Relaxed structures from a DFT study of Al(CH3)2ClF adsorbed on Al-terminated Al3Ti(110)

They can include metastable forms and reference structures, such as a clean host or a free molecule. Learned potentials proposed many of the starting structures, and made any amorphous part.

A slab (Al67C2ClFH6Ti18), relaxed in rev-vdW-DF2 with the first 48 atoms held:
95
Lattice="10.842 0 0 -2.7105 12.9145 0 0 0 27.5" pbc="T T F"
Al 1.355 2.152 6
Al 4.066 2.152 6
Al 6.776 2.152 6
Al 9.487 2.152 6
Al -1.355 6.457 6
Al 1.355 6.457 6
Al 4.066 6.457 6
Al 6.776 6.457 6
Al -1.355 10.762 6
Al 1.355 10.762 6
Al 4.066 10.762 6
Al 6.776 10.762 6
Al 0 0 7.355
Ti 2.711 0 7.355
Al 5.421 0 7.355
Ti 8.132 0 7.355
Ti 0 4.305 7.355
Al 2.71 4.305 7.355
Ti 5.421 4.305 7.355
Al 8.132 4.305 7.355
Al 0 8.61 7.355
Ti 2.711 8.61 7.355
Al 5.421 8.61 7.355
Ti 8.131 8.61 7.355
Al 1.355 2.152 8.71
Al 4.066 2.152 8.71
Al 6.776 2.152 8.71
Al 9.487 2.152 8.71
Al -1.355 6.457 8.71
Al 1.355 6.457 8.71
Al 4.066 6.457 8.71
Al 6.776 6.457 8.71
Al -1.355 10.762 8.71
Al 1.355 10.762 8.71
Al 4.066 10.762 8.71
Al 6.776 10.762 8.71
Ti 0 0 10.066
Al 2.711 0 10.066
Ti 5.421 0 10.066
Al 8.132 0 10.066
Al 0 4.305 10.066
Ti 2.71 4.305 10.066
Al 5.421 4.305 10.066
Ti 8.132 4.305 10.066
Ti 0 8.61 10.066
Al 2.711 8.61 10.066
Ti 5.421 8.61 10.066
Al 8.131 8.61 10.066
Al 1.355 2.149 11.408
Al 9.486 2.15 11.408
Al 4.063 2.155 11.409
Al 6.779 2.156 11.409
Al 1.356 6.456 11.408
Al 4.064 6.456 11.408
Al 6.777 6.46 11.412
Al 9.485 6.459 11.411
Al -1.351 10.759 11.406
Al 1.359 10.763 11.376
Al 4.063 10.763 11.379
Al 6.772 10.76 11.413
Ti 0 4.3 12.786
Ti 5.42 4.309 12.787
Ti 2.71 8.609 12.765
Ti 8.131 8.62 12.763
Ti 0.005 12.907 12.766
Ti 5.413 12.906 12.766
Al 5.419 0.025 12.946
Al 2.71 4.302 12.967
Al 8.131 4.308 12.974
Al -0.004 8.624 12.969
Al 5.425 8.627 12.973
Al 8.13 12.85 13.019
Al 1.375 10.776 14.003
Al 4.039 10.779 14.005
Al 1.357 2.138 14.056
Al 4.062 2.146 14.066
Al 6.78 2.147 14.065
Al 9.482 2.136 14.059
Al 1.353 6.457 14.063
Al 4.065 6.46 14.061
Al 6.783 6.475 14.066
Al 9.481 6.472 14.065
Al -1.326 10.732 14.17
Al 6.748 10.74 14.181
F 6.695 10.727 16.042
H -0.086 0.683 16.563
Cl -1.133 10.573 16.582
C 10.385 0.273 17.518
Al 7.681 11.232 17.484
H 9.372 0.678 17.678
H 0.186 0.677 18.317
H 7.29 8.963 18.619
C 7.257 10.014 18.946
H 6.25 10.204 19.35
H 7.965 10.119 19.782

A slab (Al67C2ClFH6Ti18), relaxed in rev-vdW-DF2 with the first 48 atoms held:
95
Lattice="10.842 0 0 -2.7105 12.9145 0 0 0 27.5" pbc="T T F"
Al 1.355 2.152 6
Al 4.066 2.152 6
Al 6.776 2.152 6
Al 9.487 2.152 6
Al -1.355 6.457 6
Al 1.355 6.457 6
Al 4.066 6.457 6
Al 6.776 6.457 6
Al -1.355 10.762 6
Al 1.355 10.762 6
Al 4.066 10.762 6
Al 6.776 10.762 6
Al 0 0 7.355
Ti 2.711 0 7.355
Al 5.421 0 7.355
Ti 8.132 0 7.355
Ti 0 4.305 7.355
Al 2.71 4.305 7.355
Ti 5.421 4.305 7.355
Al 8.132 4.305 7.355
Al 0 8.61 7.355
Ti 2.711 8.61 7.355
Al 5.421 8.61 7.355
Ti 8.131 8.61 7.355
Al 1.355 2.152 8.71
Al 4.066 2.152 8.71
Al 6.776 2.152 8.71
Al 9.487 2.152 8.71
Al -1.355 6.457 8.71
Al 1.355 6.457 8.71
Al 4.066 6.457 8.71
Al 6.776 6.457 8.71
Al -1.355 10.762 8.71
Al 1.355 10.762 8.71
Al 4.066 10.762 8.71
Al 6.776 10.762 8.71
Ti 0 0 10.066
Al 2.711 0 10.066
Ti 5.421 0 10.066
Al 8.132 0 10.066
Al 0 4.305 10.066
Ti 2.71 4.305 10.066
Al 5.421 4.305 10.066
Ti 8.132 4.305 10.066
Ti 0 8.61 10.066
Al 2.711 8.61 10.066
Ti 5.421 8.61 10.066
Al 8.131 8.61 10.066
Al 1.355 2.148 11.411
Al 9.487 2.15 11.41
Al 4.063 2.155 11.409
Al 6.779 2.155 11.408
Al -1.356 6.46 11.407
Al 1.356 6.456 11.409
Al 4.064 6.456 11.409
Al 6.777 6.46 11.41
Al -1.351 10.76 11.413
Al 1.358 10.762 11.379
Al 4.062 10.763 11.377
Al 6.772 10.761 11.407
Ti 0 4.3 12.787
Ti 5.421 4.308 12.787
Ti 2.711 8.609 12.766
Ti 8.13 8.623 12.766
Ti 0.008 12.905 12.767
Ti 5.415 12.906 12.762
Al 5.423 0.024 12.945
Al 2.71 4.301 12.969
Al 8.132 4.303 12.975
Al -0.005 8.629 12.976
Al 5.425 8.624 12.976
Al 8.132 12.851 13.008
Al 1.384 10.78 14.005
Al 4.047 10.775 14.005
Al 1.358 2.133 14.062
Al 4.063 2.145 14.065
Al 6.781 2.145 14.064
Al 9.484 2.134 14.062
Al 1.354 6.457 14.063
Al 4.065 6.459 14.063
Al 6.782 6.47 14.06
Al 9.481 6.469 14.059
Al -1.325 10.747 14.184
Al 6.75 10.741 14.171
F -1.257 10.727 16.043
Cl 6.571 10.811 16.582
H 8.329 7.817 16.733
Al 8.62 10.246 17.507
C 8.714 8.299 17.647
H -1.091 7.952 17.79
H 8.124 7.915 18.495
H -1.924 12.583 18.531
C -1.847 11.551 18.907
H -0.832 11.424 19.315
H 8.294 11.458 19.751

A slab (Al67C2ClFH6Ti18), relaxed in rev-vdW-DF2 with the first 48 atoms held:
95
Lattice="10.842 0 0 -2.7105 12.9145 0 0 0 27.5" pbc="T T F"
Al 1.355 2.152 6
Al 4.066 2.152 6
Al 6.776 2.152 6
Al 9.487 2.152 6
Al -1.355 6.457 6
Al 1.355 6.457 6
Al 4.066 6.457 6
Al 6.776 6.457 6
Al -1.355 10.762 6
Al 1.355 10.762 6
Al 4.066 10.762 6
Al 6.776 10.762 6
Al 0 0 7.355
Ti 2.711 0 7.355
Al 5.421 0 7.355
Ti 8.132 0 7.355
Ti 0 4.305 7.355
Al 2.71 4.305 7.355
Ti 5.421 4.305 7.355
Al 8.132 4.305 7.355
Al 0 8.61 7.355
Ti 2.711 8.61 7.355
Al 5.421 8.61 7.355
Ti 8.131 8.61 7.355
Al 1.355 2.152 8.71
Al 4.066 2.152 8.71
Al 6.776 2.152 8.71
Al 9.487 2.152 8.71
Al -1.355 6.457 8.71
Al 1.355 6.457 8.71
Al 4.066 6.457 8.71
Al 6.776 6.457 8.71
Al -1.355 10.762 8.71
Al 1.355 10.762 8.71
Al 4.066 10.762 8.71
Al 6.776 10.762 8.71
Ti 0 0 10.066
Al 2.711 0 10.066
Ti 5.421 0 10.066
Al 8.132 0 10.066
Al 0 4.305 10.066
Ti 2.71 4.305 10.066
Al 5.421 4.305 10.066
Ti 8.132 4.305 10.066
Ti 0 8.61 10.066
Al 2.711 8.61 10.066
Ti 5.421 8.61 10.066
Al 8.131 8.61 10.066
Al 1.357 2.154 11.409
Al 4.065 2.153 11.409
Al 6.777 2.15 11.408
Al 9.486 2.15 11.41
Al 1.358 6.455 11.409
Al 4.066 6.462 11.411
Al 6.776 6.46 11.41
Al 9.484 6.454 11.408
Al -1.352 10.761 11.377
Al 1.352 10.762 11.379
Al 4.062 10.764 11.413
Al 6.78 10.764 11.407
Ti 2.71 0.001 12.766
Ti 0 4.302 12.787
Ti 5.421 4.31 12.787
Ti 2.703 8.619 12.767
Ti 8.138 8.618 12.762
Ti 5.422 12.902 12.766
Al -0.002 8.586 12.945
Al 2.711 4.309 12.969
Al 8.131 4.306 12.975
Al 5.421 8.673 13.008
Al 2.716 12.895 12.976
Al 8.128 12.901 12.976
Al -1.336 10.749 14.004
Al 1.327 10.745 14.005
Al 6.782 2.14 14.059
Al 9.481 2.139 14.061
Al 1.356 2.151 14.063
Al 4.067 2.153 14.063
Al 1.358 6.465 14.065
Al 4.063 6.477 14.062
Al 6.779 6.476 14.062
Al 9.482 6.465 14.064
Al 4.036 10.777 14.184
Al 6.803 10.783 14.171
F 3.968 10.797 16.042
Cl 6.984 10.715 16.581
H 7.909 0.787 16.752
Al 4.932 11.266 17.511
C 7.544 0.297 17.669
H 6.509 0.639 17.836
H 8.15 0.675 18.508
H 4.642 8.916 18.507
C 4.562 9.944 18.896
H 3.547 10.063 19.308
H 5.265 10.029 19.74

A slab (Al67C2ClFH6Ti18), relaxed in rev-vdW-DF2 with the first 48 atoms held:
95
Lattice="10.842 0 0 -2.7105 12.9145 0 0 0 27.5" pbc="T T F"
Al 1.355 2.152 6
Al 4.066 2.152 6
Al 6.776 2.152 6
Al 9.487 2.152 6
Al -1.355 6.457 6
Al 1.355 6.457 6
Al 4.066 6.457 6
Al 6.776 6.457 6
Al -1.355 10.762 6
Al 1.355 10.762 6
Al 4.066 10.762 6
Al 6.776 10.762 6
Al 0 0 7.355
Ti 2.711 0 7.355
Al 5.421 0 7.355
Ti 8.132 0 7.355
Ti 0 4.305 7.355
Al 2.71 4.305 7.355
Ti 5.421 4.305 7.355
Al 8.132 4.305 7.355
Al 0 8.61 7.355
Ti 2.711 8.61 7.355
Al 5.421 8.61 7.355
Ti 8.131 8.61 7.355
Al 1.355 2.152 8.71
Al 4.066 2.152 8.71
Al 6.776 2.152 8.71
Al 9.487 2.152 8.71
Al -1.355 6.457 8.71
Al 1.355 6.457 8.71
Al 4.066 6.457 8.71
Al 6.776 6.457 8.71
Al -1.355 10.762 8.71
Al 1.355 10.762 8.71
Al 4.066 10.762 8.71
Al 6.776 10.762 8.71
Ti 0 0 10.066
Al 2.711 0 10.066
Ti 5.421 0 10.066
Al 8.132 0 10.066
Al 0 4.305 10.066
Ti 2.71 4.305 10.066
Al 5.421 4.305 10.066
Ti 8.132 4.305 10.066
Ti 0 8.61 10.066
Al 2.711 8.61 10.066
Ti 5.421 8.61 10.066
Al 8.131 8.61 10.066
Al 1.36 2.154 11.413
Al 4.069 2.151 11.379
Al 6.773 2.151 11.376
Al 9.483 2.155 11.406
Al -1.354 6.456 11.411
Al 1.354 6.455 11.412
Al 4.067 6.458 11.408
Al 6.775 6.458 11.408
Al -1.355 10.765 11.409
Al 1.352 10.759 11.409
Al 4.069 10.76 11.409
Al 6.777 10.766 11.408
Ti 2.718 0.009 12.766
Ti 8.126 0.007 12.766
Ti 0 4.295 12.764
Ti 5.421 4.305 12.765
Ti 2.711 8.605 12.787
Ti 8.132 8.614 12.786
Al 2.713 12.889 12.946
Al 0.001 0.064 13.018
Al 2.707 4.287 12.973
Al 8.135 4.291 12.97
Al 0 8.607 12.974
Al 5.421 8.613 12.967
Al 4.093 2.135 14.005
Al 6.756 2.139 14.003
Al -1.35 6.442 14.065
Al 1.348 6.439 14.066
Al 4.067 6.454 14.061
Al 6.778 6.458 14.063
Al -1.351 10.778 14.06
Al 1.351 10.768 14.065
Al 4.07 10.768 14.066
Al 6.774 10.777 14.057
Al 1.383 2.175 14.181
Al 9.457 2.182 14.171
F 1.437 2.19 16.042
Cl 9.264 2.325 16.583
H 8.236 12.226 16.59
Al 0.457 1.689 17.488
C -2.23 12.648 17.538
H -1.212 12.254 17.692
H 7.98 12.246 18.345
H 0.831 3.97 18.604
C 0.871 2.922 18.939
H 1.879 2.743 19.347
H 0.162 2.82 19.776

A slab (Al67C2ClFH6Ti18), relaxed in rev-vdW-DF2 with the first 48 atoms held:
95
Lattice="10.842 0 0 -2.7105 12.9145 0 0 0 27.5" pbc="T T F"
Al 1.355 2.152 6
Al 4.066 2.152 6
Al 6.776 2.152 6
Al 9.487 2.152 6
Al -1.355 6.457 6
Al 1.355 6.457 6
Al 4.066 6.457 6
Al 6.776 6.457 6
Al -1.355 10.762 6
Al 1.355 10.762 6
Al 4.066 10.762 6
Al 6.776 10.762 6
Al 0 0 7.355
Ti 2.711 0 7.355
Al 5.421 0 7.355
Ti 8.132 0 7.355
Ti 0 4.305 7.355
Al 2.71 4.305 7.355
Ti 5.421 4.305 7.355
Al 8.132 4.305 7.355
Al 0 8.61 7.355
Ti 2.711 8.61 7.355
Al 5.421 8.61 7.355
Ti 8.131 8.61 7.355
Al 1.355 2.152 8.71
Al 4.066 2.152 8.71
Al 6.776 2.152 8.71
Al 9.487 2.152 8.71
Al -1.355 6.457 8.71
Al 1.355 6.457 8.71
Al 4.066 6.457 8.71
Al 6.776 6.457 8.71
Al -1.355 10.762 8.71
Al 1.355 10.762 8.71
Al 4.066 10.762 8.71
Al 6.776 10.762 8.71
Ti 0 0 10.066
Al 2.711 0 10.066
Ti 5.421 0 10.066
Al 8.132 0 10.066
Al 0 4.305 10.066
Ti 2.71 4.305 10.066
Al 5.421 4.305 10.066
Ti 8.132 4.305 10.066
Ti 0 8.61 10.066
Al 2.711 8.61 10.066
Ti 5.421 8.61 10.066
Al 8.131 8.61 10.066
Al 1.354 2.152 11.409
Al 4.067 2.155 11.409
Al 6.776 2.154 11.409
Al 9.488 2.151 11.409
Al -1.351 6.458 11.377
Al 1.353 6.458 11.379
Al 4.062 6.455 11.413
Al 6.78 6.456 11.406
Al -1.358 10.764 11.409
Al 1.358 10.765 11.409
Al 4.066 10.759 11.411
Al 6.776 10.758 11.409
Ti 2.71 0.004 12.787
Ti 0 4.304 12.765
Ti 5.422 4.318 12.766
Ti 2.703 8.6 12.766
Ti 8.138 8.602 12.763
Ti 5.421 12.909 12.787
Al -0.002 8.634 12.945
Al 5.421 -0.001 12.975
Al 2.716 4.323 12.975
Al 8.128 4.319 12.976
Al 5.421 8.546 13.008
Al 8.131 12.91 12.969
Al -1.335 6.47 14.004
Al 1.327 6.475 14.005
Al 1.355 2.155 14.062
Al 4.073 2.167 14.061
Al 6.772 2.163 14.06
Al 9.486 2.151 14.064
Al 4.062 10.743 14.063
Al 6.779 10.743 14.06
Al -1.359 10.755 14.065
Al 1.359 10.755 14.065
Al 4.037 6.442 14.182
Al 6.804 6.436 14.172
F 3.97 6.424 16.041
Cl 6.987 6.506 16.582
H 5.184 3.525 16.758
Al 4.934 5.963 17.513
C 4.837 4.019 17.681
H 3.806 3.677 17.872
H 5.461 3.644 18.509
H 4.646 8.319 18.494
C 4.564 7.294 18.889
H 3.549 7.179 19.3
H 5.265 7.213 19.735

A slab (Al67C2ClFH6Ti18), relaxed in rev-vdW-DF2 with the first 48 atoms held:
95
Lattice="10.842 0 0 -2.7105 12.9145 0 0 0 27.5" pbc="T T F"
Al 1.355 2.152 6
Al 4.066 2.152 6
Al 6.776 2.152 6
Al 9.487 2.152 6
Al -1.355 6.457 6
Al 1.355 6.457 6
Al 4.066 6.457 6
Al 6.776 6.457 6
Al -1.355 10.762 6
Al 1.355 10.762 6
Al 4.066 10.762 6
Al 6.776 10.762 6
Al 0 0 7.355
Ti 2.711 0 7.355
Al 5.421 0 7.355
Ti 8.132 0 7.355
Ti 0 4.305 7.355
Al 2.71 4.305 7.355
Ti 5.421 4.305 7.355
Al 8.132 4.305 7.355
Al 0 8.61 7.355
Ti 2.711 8.61 7.355
Al 5.421 8.61 7.355
Ti 8.131 8.61 7.355
Al 1.355 2.152 8.71
Al 4.066 2.152 8.71
Al 6.776 2.152 8.71
Al 9.487 2.152 8.71
Al -1.355 6.457 8.71
Al 1.355 6.457 8.71
Al 4.066 6.457 8.71
Al 6.776 6.457 8.71
Al -1.355 10.762 8.71
Al 1.355 10.762 8.71
Al 4.066 10.762 8.71
Al 6.776 10.762 8.71
Ti 0 0 10.066
Al 2.711 0 10.066
Ti 5.421 0 10.066
Al 8.132 0 10.066
Al 0 4.305 10.066
Ti 2.71 4.305 10.066
Al 5.421 4.305 10.066
Ti 8.132 4.305 10.066
Ti 0 8.61 10.066
Al 2.711 8.61 10.066
Ti 5.421 8.61 10.066
Al 8.131 8.61 10.066
Al 1.352 2.152 11.379
Al 4.062 2.155 11.413
Al 6.78 2.154 11.407
Al 9.491 2.152 11.377
Al -1.354 6.458 11.409
Al 1.354 6.458 11.408
Al 4.067 6.455 11.408
Al 6.775 6.455 11.41
Al -1.353 10.76 11.409
Al 1.355 10.767 11.411
Al 4.066 10.765 11.41
Al 6.773 10.759 11.408
Ti 2.703 0.01 12.767
Ti 8.138 0.008 12.762
Ti 0 4.306 12.766
Ti 5.422 4.292 12.766
Ti 2.71 8.615 12.787
Ti 8.132 8.607 12.787
Al 8.13 12.89 12.945
Al 5.421 0.063 13.008
Al 2.716 4.286 12.975
Al 8.128 4.291 12.976
Al 0 8.614 12.969
Al 5.421 8.611 12.975
Al 1.327 2.135 14.005
Al 9.507 2.14 14.004
Al 4.072 6.445 14.059
Al 6.771 6.444 14.061
Al -1.355 6.456 14.063
Al 1.357 6.458 14.063
Al -1.352 10.77 14.065
Al 1.353 10.781 14.062
Al 4.069 10.781 14.062
Al 6.771 10.77 14.064
Al 4.036 2.168 14.184
Al 6.803 2.173 14.171
F 3.969 2.192 16.043
Cl 6.986 2.1 16.581
H 5.212 5.09 16.76
Al 4.936 2.653 17.512
C 4.848 4.598 17.677
H 3.815 4.946 17.85
H 4.638 0.3 18.497
H 5.46 4.97 18.515
C 4.56 1.326 18.891
H 3.545 1.445 19.301
H 5.261 1.406 19.737
